Relaxed surfaces of ZnNi3Mn16Bi8 (P422)

Miller indices refer to the conventional cell with roughly a = 10.4 Å, c = 5.0 Å. A slab's termination, or an adsorbate's site, needn't be the most stable one. Unless it was free, the lattice is the bulk crystal's, which may come from another functional.

A (110) slab (16 Bi, 32 Mn, 6 Ni and 2 Zn atoms, net moment 131 μB), relaxed in r2SCAN:
56
Lattice="5.0041 0 0 0 14.8003 0 0 0 29.2665" pbc="T T F"
Bi 3.836 1.445 7.254
Bi 1.168 13.356 7.254
Mn 1.337 0.878 8.772
Mn 3.667 13.922 8.772
Mn 1.251 6.588 9.132
Mn 3.753 8.212 9.132
Bi 1.208 3.775 9.166
Bi 3.796 11.026 9.166
Mn 3.713 2.104 9.983
Mn 1.291 12.696 9.983
Mn 3.752 5.379 10.209
Mn 1.252 9.421 10.209
Zn 0 0 10.846
Ni 2.502 0 10.887
Ni 0 7.4 11.021
Ni 2.502 7.4 11.02
Mn 1.305 2.08 11.65
Mn 3.699 12.72 11.65
Mn 1.256 5.37 11.804
Mn 3.748 9.431 11.804
Bi 3.775 3.673 12.537
Bi 1.229 11.127 12.537
Mn 3.71 0.806 12.926
Mn 1.294 13.994 12.926
Mn 3.751 6.6 13.013
Mn 1.253 8.2 13.013
Bi 1.229 1.618 14.571
Bi 3.775 13.182 14.571
Bi 1.229 5.782 14.695
Bi 3.775 9.018 14.695
Mn 3.751 0.8 16.254
Mn 3.71 6.594 16.341
Mn 1.294 8.206 16.341
Mn 1.253 14 16.254
Bi 3.775 3.727 16.729
Bi 1.229 11.074 16.729
Mn 1.256 2.03 17.462
Mn 3.748 12.77 17.462
Mn 1.305 5.32 17.617
Mn 3.699 9.48 17.617
Ni 0 0 18.246
Ni 2.502 0 18.247
Zn 0 7.4 18.421
Ni 2.502 7.4 18.379
Mn 3.752 2.021 19.057
Mn 1.252 12.779 19.057
Mn 3.713 5.296 19.284
Mn 1.291 9.504 19.284
Mn 1.251 0.812 20.134
Bi 1.208 3.626 20.1
Bi 3.796 11.175 20.1
Mn 3.753 13.989 20.134
Mn 1.337 6.522 20.494
Mn 3.667 8.278 20.494
Bi 3.836 5.955 22.013
Bi 1.168 8.845 22.013

A (001) slab (24 Bi, 48 Mn, 9 Ni and 3 Zn atoms, net moment 201.9 μB), relaxed in r2SCAN with the first 30 atoms held:
84
Lattice="10.4654 0 0 0 10.4654 0 0 0 29.4722" pbc="T T F"
Zn 0 0 12.234
Ni 5.233 5.233 12.234
Mn 8.414 0.886 13.536
Bi 3.763 1.474 13.46
Mn 0.886 2.051 13.536
Mn 6.087 3.266 13.487
Bi 8.992 3.763 13.46
Mn 3.266 4.378 13.487
Mn 7.2 6.087 13.487
Bi 1.474 6.702 13.46
Mn 4.378 7.2 13.487
Mn 9.58 8.414 13.536
Bi 6.702 8.992 13.46
Mn 2.051 9.58 13.536
Ni 0 0 14.736
Ni 5.233 5.233 14.736
Mn 2.051 0.886 15.936
Mn 9.58 2.051 15.936
Mn 0.886 8.414 15.936
Mn 8.414 9.58 15.936
Bi 6.702 1.474 16.012
Mn 4.378 3.266 15.985
Bi 1.474 3.763 16.012
Mn 7.2 4.378 15.985
Mn 3.266 6.087 15.985
Bi 8.992 6.702 16.012
Mn 6.087 7.2 15.985
Bi 3.763 8.992 16.012
Zn 0 0 17.238
Ni 5.233 5.233 17.238
Zn 0 0 7.207
Bi 3.566 1.666 8.191
Bi 8.799 3.566 8.191
Bi 1.666 6.9 8.191
Bi 6.9 8.799 8.191
Mn 6.005 3.19 8.622
Mn 3.19 4.46 8.622
Mn 7.276 6.005 8.622
Mn 4.46 7.276 8.622
Mn 8.332 0.798 8.655
Mn 0.798 2.134 8.655
Mn 9.667 8.332 8.655
Mn 2.134 9.667 8.655
Ni 0 0 9.711
Ni 5.233 5.233 9.711
Mn 2.063 0.95 10.951
Bi 6.615 1.389 11.037
Mn 9.515 2.063 10.951
Mn 4.328 3.261 11.001
Bi 1.389 3.851 11.037
Mn 7.204 4.328 11.001
Mn 3.261 6.137 11.001
Bi 9.076 6.615 11.037
Mn 6.137 7.204 11.001
Mn 0.95 8.402 10.951
Bi 3.851 9.076 11.037
Mn 8.402 9.515 10.951
Mn 8.385 0.945 18.519
Bi 3.826 1.41 18.461
Mn 0.945 2.081 18.519
Mn 6.133 3.254 18.484
Bi 9.055 3.826 18.461
Mn 3.254 4.333 18.484
Mn 7.211 6.133 18.484
Bi 1.41 6.64 18.461
Mn 4.333 7.211 18.484
Mn 9.521 8.385 18.519
Bi 6.64 9.055 18.461
Mn 2.081 9.521 18.519
Ni 0 0 19.702
Ni 5.233 5.233 19.704
Mn 2.034 0.769 20.845
Mn 9.696 2.034 20.845
Mn 0.769 8.431 20.845
Mn 8.431 9.696 20.845
Mn 4.472 3.222 20.912
Mn 7.243 4.472 20.912
Mn 3.222 5.994 20.912
Mn 5.994 7.243 20.912
Bi 6.904 1.657 21.26
Bi 1.657 3.562 21.26
Bi 8.808 6.904 21.26
Bi 3.562 8.808 21.26
Ni 5.233 5.233 22.135

A (110) slab (16 Bi, 32 Mn, 6 Ni and 2 Zn atoms, net moment 130.4 μB), relaxed in r2SCAN with the first 24 atoms held:
56
Lattice="5.0041 0 0 0 14.8003 0 0 0 27.6403" pbc="T T F"
Ni 0 0 10.933
Ni 2.502 0 10.933
Zn 0 7.4 10.933
Ni 2.502 7.4 10.933
Mn 3.751 1.995 11.72
Mn 1.253 12.805 11.72
Mn 3.702 5.323 11.757
Mn 1.302 9.477 11.757
Bi 1.226 3.697 12.552
Bi 3.778 11.103 12.552
Mn 1.253 0.786 12.928
Mn 3.751 14.014 12.928
Mn 1.302 6.576 13.01
Mn 3.702 8.224 13.01
Bi 3.778 1.619 14.63
Bi 3.778 5.781 14.636
Bi 1.226 9.019 14.636
Bi 1.226 13.181 14.63
Mn 1.302 0.824 16.256
Mn 1.253 6.614 16.338
Mn 3.751 8.187 16.338
Mn 3.702 13.976 16.256
Bi 1.226 3.703 16.714
Bi 3.778 11.097 16.714
Bi 1.571 1.268 7.171
Bi 3.433 13.532 7.171
Bi 1.162 5.959 7.32
Bi 3.842 8.841 7.32
Mn 3.67 6.53 8.853
Mn 1.334 8.27 8.853
Mn 3.805 0.828 8.985
Mn 1.199 13.972 8.985
Bi 3.841 3.685 9.255
Bi 1.163 11.115 9.255
Mn 1.29 1.965 10.066
Mn 1.305 5.304 10.071
Mn 3.699 9.497 10.071
Mn 3.714 12.835 10.066
Mn 3.692 2.103 17.521
Mn 3.749 5.366 17.537
Mn 1.255 9.434 17.537
Mn 1.312 12.697 17.521
Zn 0 0 18.23
Ni 2.502 0 18.307
Ni 0 7.4 18.347
Ni 2.502 7.4 18.349
Mn 1.253 5.356 19.128
Mn 3.751 9.445 19.128
Mn 1.274 2.033 19.268
Mn 3.73 12.767 19.268
Bi 3.792 3.665 20.163
Mn 3.757 6.546 20.222
Mn 1.247 8.254 20.222
Bi 1.212 11.135 20.163
Mn 3.774 0.749 20.317
Mn 1.23 14.051 20.317

A (301) slab (32 Bi, 64 Mn, 12 Ni and 4 Zn atoms, net moment 263.1 μB), relaxed in r2SCAN with the first 48 atoms held:
112
Lattice="10.4654 0 0 0 18.3 0 0 0 26.4241" pbc="T T F"
Mn 8.414 6.635 11.025
Zn 0 8.21 11.043
Mn 3.266 15.847 11.03
Ni 5.233 17.36 11.043
Mn 3.266 0.573 11.056
Mn 8.414 9.785 11.061
Mn 9.58 12.42 11.477
Bi 8.992 15.473 11.519
Mn 4.378 3.266 11.577
Bi 3.763 6.361 11.551
Mn 6.087 15.211 11.943
Bi 1.474 2.959 11.97
Mn 0.886 5.969 11.982
Bi 6.702 12.152 11.995
Mn 2.051 11.754 12.434
Ni 5.233 1.113 12.474
Mn 7.2 2.629 12.49
Mn 2.051 8.772 12.514
Ni 0 10.263 12.474
Mn 7.2 17.896 12.458
Mn 6.087 5.314 13.005
Bi 6.702 8.373 12.953
Mn 0.886 14.556 12.967
Bi 1.474 17.566 12.978
Bi 8.992 5.052 13.429
Bi 3.763 14.164 13.397
Mn 4.378 17.26 13.371
Mn 9.58 8.105 13.471
Mn 3.266 1.652 13.892
Ni 5.233 3.165 13.905
Mn 3.266 4.678 13.918
Mn 8.414 10.74 13.887
Zn 0 12.315 13.905
Mn 8.414 13.89 13.923
Mn 9.58 16.525 14.339
Bi 8.992 1.278 14.381
Mn 4.378 7.371 14.439
Bi 3.763 10.466 14.412
Mn 6.087 1.016 14.804
Bi 1.474 7.064 14.832
Mn 0.886 10.074 14.843
Bi 6.702 16.257 14.856
Mn 7.2 3.701 15.32
Ni 5.233 5.218 15.336
Ni 0 14.368 15.336
Mn 2.051 15.859 15.295
Mn 7.2 6.735 15.351
Mn 2.051 12.877 15.376
Bi 6.847 0.111 7.348
Mn 0.892 6.436 7.423
Bi 1.645 9.263 7.358
Mn 6.074 15.539 7.421
Zn 10.452 4.028 8.106
Mn 8.331 2.49 8.32
Mn 8.509 5.714 8.335
Mn 3.215 11.706 8.25
Ni 5.168 13.163 8.273
Mn 3.336 14.825 8.283
Mn 9.658 8.503 8.626
Bi 3.72 2.355 8.735
Bi 8.93 11.489 8.679
Mn 4.45 17.604 8.735
Bi 6.904 8.122 8.986
Bi 1.673 17.244 8.971
Mn 0.923 1.796 9.21
Mn 6.102 11.018 9.159
Mn 2.021 4.584 9.649
Ni 0.062 6.163 9.635
Mn 7.212 13.723 9.642
Ni 5.309 15.314 9.626
Mn 2.106 7.711 9.691
Mn 7.245 16.892 9.717
Bi 6.662 4.308 10.009
Mn 6.067 1.24 10.124
Mn 0.866 10.481 10.08
Bi 1.458 13.491 10.053
Mn 4.395 13.151 10.519
Bi 8.979 0.922 10.606
Mn 9.594 3.974 10.57
Bi 3.741 10.055 10.58
Mn 0.904 0.392 15.785
Bi 1.489 3.372 15.792
Bi 6.727 12.481 15.764
Mn 6.07 9.433 15.865
Mn 4.386 3.034 16.257
Bi 3.785 18.247 16.328
Bi 9.009 9.142 16.365
Mn 9.589 12.185 16.365
Mn 3.224 5.686 16.658
Mn 3.256 8.853 16.732
Mn 8.393 14.816 16.654
Zn 10.423 16.413 16.702
Ni 5.157 7.268 16.752
Mn 8.407 18.089 16.777
Mn 9.59 2.387 17.234
Mn 4.354 11.581 17.243
Bi 8.778 5.314 17.405
Bi 3.554 14.504 17.438
Mn 6.004 4.971 17.646
Bi 6.732 1.956 17.669
Bi 1.521 11.047 17.651
Mn 0.788 14.078 17.696
Ni 0.051 0.209 18.028
Mn 2.012 1.726 18.099
Mn 7.131 7.757 18.091
Ni 5.298 9.424 18.109
Mn 7.234 10.918 18.154
Mn 1.973 16.969 18.155
Bi 3.589 4.161 19.015
Mn 4.395 7.036 18.957
Mn 9.581 16.363 19.045
Bi 8.822 13.439 19.064

A (320) slab (32 Bi, 64 Mn, 12 Ni and 4 Zn atoms, net moment 263.2 μB), relaxed in r2SCAN with the first 76 atoms held:
112
Lattice="5.0041 0 0 0 37.7335 0 0 0 31.0653" pbc="T T F"
Mn 3.751 2.552 11.468
Mn 3.751 26.412 11.53
Mn 3.702 32.633 11.58
Bi 3.778 8.297 11.767
Mn 1.253 27.954 11.838
Mn 3.702 11.209 11.883
Bi 1.226 30.882 12.04
Mn 1.302 12.826 12.206
Mn 1.253 6.465 12.25
Mn 1.302 36.706 12.394
Ni 0 4.354 12.63
Ni 2.502 4.354 12.63
Mn 1.302 9.735 12.866
Mn 1.253 2.243 13.01
Bi 1.226 25.262 13.035
Mn 1.302 33.615 13.054
Bi 1.226 15.559 13.22
Mn 1.253 18.487 13.422
Mn 3.702 35.232 13.377
Bi 3.778 0.411 13.493
Mn 3.702 13.809 13.68
Mn 3.751 20.029 13.73
Bi 3.778 28.437 13.67
Mn 3.751 6.156 13.793
Zn 0 11.61 14.081
Ni 2.502 11.61 14.081
Mn 3.751 3.191 14.432
Mn 3.751 17.065 14.37
Mn 3.702 9.412 14.482
Bi 3.778 32.517 14.492
Mn 1.253 4.734 14.741
Bi 3.778 22.809 14.67
Mn 3.702 25.722 14.786
Bi 1.226 7.662 14.943
Mn 1.302 27.339 15.109
Bi 1.226 35.692 15.128
Mn 1.253 20.977 15.153
Mn 1.302 13.485 15.297
Ni 0 18.867 15.533
Ni 2.502 18.867 15.533
Mn 1.302 24.248 15.768
Bi 1.226 2.041 15.938
Mn 1.253 16.756 15.913
Mn 1.302 10.395 15.956
Bi 1.226 30.072 16.122
Mn 3.702 12.011 16.28
Mn 1.253 33 16.324
Bi 3.778 14.924 16.395
Bi 3.778 5.217 16.573
Mn 3.702 28.321 16.583
Mn 3.751 34.542 16.633
Mn 3.751 20.669 16.695
Zn 0 26.123 16.984
Ni 2.502 26.123 16.984
Mn 3.751 17.704 17.335
Mn 3.751 31.577 17.273
Bi 3.778 9.296 17.395
Mn 3.702 23.925 17.385
Mn 1.253 19.247 17.643
Bi 3.778 37.322 17.573
Mn 3.702 2.502 17.688
Bi 1.226 22.174 17.845
Mn 1.302 4.118 18.012
Bi 1.226 12.472 18.03
Mn 1.253 35.49 18.055
Mn 1.302 27.998 18.2
Ni 0 33.38 18.435
Ni 2.502 33.38 18.435
Mn 1.302 1.028 18.671
Mn 1.253 31.269 18.815
Mn 1.302 24.908 18.859
Bi 1.226 6.851 19.025
Mn 3.702 26.524 19.182
Bi 3.778 29.437 19.298
Mn 3.702 5.101 19.486
Mn 3.751 35.182 19.598
Bi 1.173 34.149 7.354
Mn 1.25 27.058 7.759
Bi 3.826 36.96 7.919
Mn 3.753 28.782 8.041
Mn 3.752 25.848 8.595
Bi 3.791 31.51 8.724
Mn 3.676 34.404 8.975
Mn 1.326 36.091 9.321
Mn 1.253 29.748 9.361
Ni 2.507 27.617 9.75
Ni 4.997 27.617 9.75
Mn 1.297 32.966 9.903
Mn 1.25 25.537 10.102
Bi 1.208 1.125 10.2
Bi 1.191 10.867 10.267
Mn 1.251 3.921 10.615
Mn 3.706 37.064 10.728
Bi 3.813 13.771 10.851
Mn 3.747 29.437 10.931
Mn 3.754 5.56 10.955
Ni 2.502 34.826 11.218
Zn 5.002 34.833 11.185
Ni 2.486 2.855 19.828
Zn 4.985 2.869 19.853
Mn 3.753 32.177 20.118
Bi 3.81 23.962 20.198
Mn 3.676 0.669 20.366
Mn 1.249 33.83 20.454
Bi 1.195 26.875 20.783
Mn 1.345 4.802 20.949
Bi 1.163 36.64 20.9
Mn 1.26 1.714 21.784
Mn 3.586 3.368 21.999
Bi 4.064 6.159 22.107
Bi 3.74 0.905 23.221
Bi 0.925 3.96 23.611

A (211) slab (24 Bi, 48 Mn, 9 Ni and 3 Zn atoms, net moment 199.7 μB), relaxed in r2SCAN with the first 32 atoms held:
84
Lattice="11.6002 0 0 -4.3173 13.822 0 0 0 24.8828" pbc="T T F"
Mn 0.247 -0.001 10.648
Mn 3.835 6.831 10.605
Mn 3.796 2.402 10.816
Mn 7.537 9.329 10.787
Mn -0.83 2.765 11.237
Mn 2.712 9.707 11.226
Mn 1.715 4.402 11.433
Mn 5.362 11.417 11.424
Ni 1.483 1.936 11.585
Zn 5.124 8.847 11.585
Bi 8.083 4.187 11.945
Bi 0.099 11.129 11.974
Bi 9.141 0.516 12.189
Bi 1.2 7.394 12.156
Mn 6.485 6.776 12.325
Mn -1.525 13.774 12.296
Mn 2.728 12.333 12.485
Mn -0.908 5.398 12.586
Bi 4.324 4.86 12.725
Bi -3.61 11.746 12.69
Bi 5.424 1.131 12.901
Bi 9.049 8.069 12.939
Ni 0.404 3.411 13.294
Ni 4.045 10.322 13.294
Mn 0.173 0.942 13.444
Mn 3.764 7.812 13.525
Mn 2.719 2.579 13.639
Mn 6.413 9.522 13.723
Mn 1.677 9.78 14.023
Mn 9.689 2.948 14.066
Mn 1.637 5.351 14.235
Mn 5.378 12.278 14.206
Mn -2.069 10.924 7.398
Mn 4.852 6.852 7.945
Mn -2.998 13.684 7.923
Mn 3.759 1.469 8.047
Zn 7.326 5.832 8.096
Mn 7.42 8.479 8.058
Ni -0.735 12.685 8.235
Bi 10.391 1.4 8.487
Bi 2.39 8.345 8.501
Bi 6.885 11.426 8.627
Bi 3.334 4.457 8.684
Bi 6.292 2.063 9.006
Mn 0.598 10.711 8.985
Mn 8.642 3.654 9.104
Bi -1.556 8.734 9.069
Mn 4.853 9.501 9.148
Mn 1.247 2.536 9.24
Bi -0.502 5.117 9.522
Bi 3.158 12.051 9.502
Ni 2.584 0.466 9.897
Ni 6.216 7.369 9.883
Mn 5.945 4.806 10.083
Mn -1.98 11.807 10.077
Mn 0.627 13.488 10.225
Mn 8.586 6.514 10.307
Mn 0.514 12.655 14.534
Mn 8.559 5.724 14.617
Mn 7.586 0.629 14.758
Mn -0.462 7.356 14.804
Zn 2.961 11.806 14.945
Ni -0.713 4.884 14.99
Bi 5.984 7.111 15.334
Bi 2.25 0.29 15.441
Mn 0.627 2.875 15.657
Mn 4.311 9.67 15.672
Bi 7.045 3.5 15.821
Bi -0.988 10.459 15.831
Mn 4.919 1.524 15.868
Mn 8.495 8.453 15.931
Bi 10.188 0.896 16.296
Bi 2.215 7.839 16.328
Bi 3.101 3.958 16.38
Bi 6.709 10.879 16.447
Ni 1.923 13.314 16.546
Ni -1.739 6.488 16.641
Mn 9.662 3.897 16.823
Mn 1.628 10.814 16.882
Mn 0.543 5.513 16.964
Mn 4.252 12.441 17.043
Mn -0.272 12.941 17.31
Mn 7.496 1.292 17.495
Mn -0.436 8.241 17.505

A (320) slab (32 Bi, 64 Mn, 12 Ni and 4 Zn atoms, net moment 262.5 μB), relaxed in r2SCAN with the first 64 atoms held:
112
Lattice="5.0041 0 0 0 37.7335 0 0 0 29.3148" pbc="T T F"
Bi 1.226 15.559 11.469
Mn 3.702 35.232 11.627
Bi 3.778 0.411 11.742
Mn 1.253 18.487 11.671
Mn 3.702 13.809 11.93
Bi 3.778 28.437 11.92
Mn 3.751 6.156 12.042
Mn 3.751 20.029 11.98
Zn 0 11.61 12.331
Ni 2.502 11.61 12.331
Mn 3.751 17.065 12.62
Mn 3.751 3.191 12.682
Mn 3.702 9.412 12.732
Bi 3.778 32.517 12.742
Bi 3.778 22.809 12.919
Mn 1.253 4.734 12.99
Mn 3.702 25.722 13.035
Bi 1.226 7.662 13.192
Mn 1.253 20.977 13.402
Mn 1.302 27.339 13.358
Bi 1.226 35.692 13.377
Mn 1.302 13.485 13.546
Ni 0 18.867 13.782
Ni 2.502 18.867 13.782
Mn 1.302 24.248 14.018
Bi 1.226 2.041 14.187
Mn 1.302 10.395 14.206
Mn 1.253 16.756 14.162
Bi 1.226 30.072 14.372
Mn 3.702 12.011 14.529
Bi 3.778 14.924 14.645
Mn 1.253 33 14.574
Bi 3.778 5.217 14.822
Mn 3.702 28.321 14.832
Mn 3.751 20.669 14.945
Mn 3.751 34.542 14.882
Zn 0 26.123 15.233
Ni 2.502 26.123 15.233
Mn 3.751 31.577 15.522
Bi 3.778 9.296 15.645
Mn 3.751 17.704 15.584
Mn 3.702 23.925 15.634
Bi 3.778 37.322 15.822
Mn 3.702 2.502 15.938
Mn 1.253 19.247 15.893
Bi 1.226 22.174 16.095
Mn 1.302 4.118 16.261
Bi 1.226 12.472 16.28
Mn 1.253 35.49 16.305
Mn 1.302 27.998 16.449
Ni 0 33.38 16.685
Ni 2.502 33.38 16.685
Mn 1.302 1.028 16.92
Bi 1.226 16.554 17.09
Mn 1.302 24.908 17.108
Mn 1.253 31.269 17.065
Bi 1.226 6.851 17.275
Mn 3.702 26.524 17.432
Mn 1.253 9.779 17.477
Bi 3.778 29.437 17.547
Mn 3.702 5.101 17.735
Bi 3.778 19.729 17.725
Mn 3.751 11.322 17.785
Mn 3.751 35.182 17.847
Mn 3.809 34.857 7.308
Mn 1.214 36.14 7.673
Mn 1.321 33.341 8.015
Bi 1.239 1.152 8.325
Bi 1.168 10.913 8.492
Mn 1.247 3.93 8.851
Mn 3.778 37.147 8.954
Bi 3.847 13.735 9.098
Mn 3.751 5.53 9.195
Ni 2.544 34.949 9.435
Zn 0.029 34.923 9.566
Mn 3.75 2.515 9.698
Bi 1.173 31.157 9.691
Mn 3.677 32.682 9.803
Bi 3.791 8.266 9.873
Mn 3.678 11.16 10.12
Mn 1.336 12.858 10.45
Mn 1.253 6.491 10.522
Mn 1.341 36.803 10.652
Ni 0.002 4.338 10.872
Ni 2.499 4.339 10.872
Mn 1.294 9.727 11.049
Mn 1.253 2.202 11.251
Mn 1.305 33.562 11.312
Bi 1.182 25.421 11.395
Ni 2.502 2.902 18.098
Zn 5.002 2.896 18.128
Mn 3.747 8.302 18.375
Mn 3.753 32.178 18.365
Bi 3.82 23.94 18.468
Mn 3.707 0.664 18.586
Mn 1.251 33.81 18.704
Bi 3.743 13.986 19.019
Bi 1.189 26.86 19.055
Bi 1.208 36.609 19.109
Mn 1.248 12.317 19.174
Mn 1.301 4.753 19.41
Ni 0.009 10.091 19.58
Ni 2.491 10.091 19.58
Mn 1.254 7.945 19.927
Mn 1.321 1.636 19.995
Mn 3.68 3.306 20.34
Bi 3.798 6.191 20.575
Mn 3.752 11.86 20.693
Mn 3.752 8.9 21.253
Bi 3.821 0.755 21.397
Mn 1.25 10.48 21.581
Bi 1.18 3.575 21.963

A (111) slab (24 Bi, 48 Mn, 9 Ni and 3 Zn atoms, net moment 202.3 μB), relaxed in r2SCAN with the first 36 atoms held:
84
Lattice="11.6002 0 0 2.1586 11.3976 0 0 0 27.0657" pbc="T T F"
Mn 5.922 3.835 11.375
Bi 11.207 4.475 11.351
Mn 11.847 10.835 11.381
Ni 0.404 0.334 11.46
Mn 1.715 2.442 11.54
Zn 7.283 6.033 11.46
Mn 9.695 6.961 11.545
Bi 8.083 1.887 11.569
Mn 4.871 6.732 12.077
Mn 2.793 9.332 12.058
Bi 4.324 1.479 12.515
Bi 9.141 9.675 12.519
Mn 10.692 1.839 12.939
Mn 8.572 4.404 13
Mn 3.835 4.247 13.364
Mn 11.773 8.732 13.45
Bi 5.424 9.302 13.383
Ni 6.204 5.139 13.533
Ni 13.083 10.838 13.533
Mn 1.637 0.335 13.616
Bi 2.258 6.679 13.683
Mn 7.52 7.3 13.702
Mn 8.611 0.115 14.127
Mn 6.485 2.675 14.065
Bi 1.2 3.097 14.547
Bi 10.149 6.305 14.551
Mn 4.887 6.745 14.989
Mn 2.719 9.271 15.008
Mn 3.764 2.047 15.521
Bi 9.049 2.687 15.497
Mn 9.689 9.047 15.526
Zn 5.124 4.245 15.605
Ni 12.004 9.944 15.605
Bi 5.925 0.099 15.714
Mn 11.157 0.654 15.685
Mn 7.537 5.173 15.69
Zn 9.394 7.781 7.243
Mn 11.654 1.214 7.442
Bi 10.392 3.82 7.351
Mn 8.047 5.471 7.422
Mn 6.968 8.511 8.031
Mn 4.893 11.083 8.008
Bi 6.318 3.402 8.374
Bi 11.393 11.316 8.358
Mn 1.186 3.611 8.898
Mn 10.705 6.145 8.964
Bi 7.534 11.065 9.043
Mn 5.949 6.047 9.311
Ni 8.368 6.965 9.348
Bi 4.332 8.419 9.321
Ni 1.502 1.239 9.352
Mn 2.315 10.49 9.379
Mn 3.821 2.131 9.489
Mn 9.705 9.159 9.577
Mn 8.601 4.352 9.939
Mn 10.678 1.875 10.016
Bi 3.355 4.902 10.337
Bi 12.315 8.086 10.362
Mn 7.012 8.577 10.857
Mn 4.902 11.035 10.871
Mn 2.668 4.987 16.203
Mn 12.25 7.507 16.202
Bi 6.96 7.893 16.709
Bi 4.323 11.081 16.706
Mn 8.576 0.131 17.069
Mn 6.532 2.622 17.111
Mn 1.666 2.443 17.563
Mn 9.582 6.916 17.627
Ni 4.018 3.359 17.662
Ni 10.924 9.048 17.654
Mn 13.269 9.945 17.685
Mn 5.341 5.574 17.759
Bi 3.27 7.545 17.779
Bi 11.735 4.927 17.984
Mn 4.317 0.972 18.148
Mn 8.625 9.757 18.185
Bi 10.763 1.149 18.717
Bi 7.858 4.699 18.699
Mn 2.759 4.877 19.039
Mn 12.143 7.507 19.086
Mn 5.433 3.361 19.596
Bi 6.708 0.773 19.688
Ni 9.884 8.243 19.697
Mn 11.154 10.386 19.651

A (210) slab (24 Bi, 48 Mn, 9 Ni and 3 Zn atoms, net moment 197.8 μB), relaxed in r2SCAN with the first 56 atoms held:
84
Lattice="5.0041 0 0 0 23.4013 0 0 0 32.3274" pbc="T T F"
Bi 1.226 14.696 11.62
Bi 1.226 8.996 11.91
Mn 3.751 3.717 11.951
Mn 3.751 0.696 12.218
Mn 1.302 20.431 12.694
Bi 3.778 12.068 12.934
Mn 1.302 17.282 12.965
Bi 3.778 6.359 13.228
Mn 1.253 4.482 13.48
Mn 3.702 18.846 13.486
Ni 0 2.34 13.595
Ni 2.502 2.34 13.595
Mn 1.253 0.199 13.71
Mn 3.702 9.235 13.704
Bi 3.778 21.722 13.962
Mn 1.302 10.799 14.226
Bi 3.778 16.014 14.256
Mn 1.302 7.651 14.497
Mn 3.751 3.984 14.972
Mn 3.751 0.963 15.239
Bi 1.226 19.086 15.28
Bi 1.226 13.386 15.57
Mn 1.253 2.455 15.737
Mn 3.702 11.592 15.81
Zn 0 9.361 15.935
Ni 2.502 9.361 15.935
Mn 3.702 7.129 16.061
Mn 1.253 16.266 16.134
Bi 1.226 5.335 16.3
Mn 3.751 17.758 16.631
Bi 1.226 23.036 16.591
Mn 3.751 14.737 16.898
Mn 1.302 11.07 17.374
Bi 3.778 2.707 17.615
Mn 1.302 7.922 17.645
Bi 3.778 20.4 17.909
Mn 3.702 9.486 18.166
Mn 1.253 18.522 18.16
Ni 0 16.381 18.276
Ni 2.502 16.381 18.276
Mn 1.253 14.239 18.391
Mn 3.702 23.276 18.385
Bi 3.778 12.362 18.643
Mn 1.302 1.439 18.906
Bi 3.778 6.653 18.937
Mn 1.302 21.692 19.177
Mn 3.751 18.025 19.653
Mn 3.751 15.004 19.92
Bi 1.226 9.726 19.961
Bi 1.226 4.025 20.251
Mn 1.253 16.496 20.417
Mn 3.702 2.231 20.49
Zn 0 0 20.616
Ni 2.502 0 20.616
Mn 3.702 21.17 20.741
Mn 1.253 6.905 20.814
Bi 0.976 18.095 7.45
Bi 3.768 21.082 8.193
Bi 4.088 15.712 8.738
Mn 3.618 18.488 9.104
Mn 1.285 20.118 9.522
Mn 1.386 16.967 9.989
Bi 1.172 22.802 10.744
Mn 3.686 20.993 11.056
Zn 4.997 18.746 11.296
Ni 2.502 18.758 11.327
Mn 1.248 2.134 11.536
Mn 3.739 16.485 11.464
Bi 1.21 19.271 21.072
Mn 3.749 8.39 21.245
Mn 3.746 5.319 21.528
Mn 1.297 1.696 22.123
Mn 1.328 21.899 22.305
Mn 1.249 9.099 22.815
Mn 3.674 0.143 22.871
Ni 2.509 6.993 22.91
Ni 4.993 6.993 22.91
Mn 1.252 4.831 23.049
Bi 3.792 2.995 23.467
Bi 3.833 20.864 23.553
Mn 3.752 8.617 24.259
Bi 1.169 0.187 24.497
Mn 3.752 5.63 24.47
Mn 1.25 7.308 24.952
